Crystal record: MgSn2I6 (P-31m)

This crystal was modelled from MgSn2Br6 (P-31m; itself a randomly generated crystal) by replacing Br by I.

The geometry is from LDA (VASP, 450 eV cutoff) under symmetry constraints. Single-point runs followed with the hybrid HSE06@PBE (GPAW). Values from the machine-learned potential PET-OMat-S+D3(BJ) follow a separate relaxation.

Computing times, on virtual CPUs of a shared server
Method | k-points | One run
LDA (VASP) | 4×4×4 | not given
HSE06@PBE (GPAW) | 2×2×2 | 2 min on 2 CPUs
PET-OMat-S+D3(BJ) | n/a | under 1 s on 1 CPU
One run is the wall time to compute the 9-atom cell from scratch, at fixed geometry with those k-points, plus any analysis of its bands, orbitals and charges, which differs between methods.

The HSE06@PBE k-mesh misses a band edge, which was reached by a step of 0.57 eV along the LDA bands. Spin-orbit coupling is left out of the properties listed below, though the crystal holds I. The formation energy's elemental references include the I2 molecule. In LDA, the conduction edge lies off the points of symmetry and was only roughly located, which at times puts the electron mass 10% or more off.

The crystal is trigonal (P-31m). Its primitive cell in extended XYZ format, in Å:
9
Lattice="7.4734 0 0 -3.7367 6.4722 0 0 0 6.7745" pbc="T T T"
Mg 0 0 0
I -1.223 2.118 1.543
I -2.514 4.355 5.232
I 2.514 4.355 1.543
I 5.028 0 5.232
I 1.223 2.118 5.232
I 2.445 0 1.543
Sn 3.737 2.157 3.387
Sn 0 4.315 3.387

Mg has 6 I at 2.89 Å; Sn has 6 I at 3.12 Å.

Band gap (eV): LDA gives 1.10, HSE06@PBE gives 1.79
Formation energy (eV/atom): LDA gives −0.953, PET-OMat-S+D3(BJ) gives −0.939
Volume per atom (Å³): LDA gives 36.41, PET-OMat-S+D3(BJ) gives 38.07
Bulk modulus (GPa): PET-OMat-S+D3(BJ) gives 27
Harmonic-mean electron mass (m_e): LDA gives 0.268
Harmonic-mean hole mass (m_e): LDA gives 0.40

In LDA the gap is indirect; the valence edge is mainly I p and Sn s; the conduction edge is mainly Sn p and Mg s.

At 0 K, PET-OMat-S+D3(BJ) finds no imaginary vibration in a supercell of 72 atoms.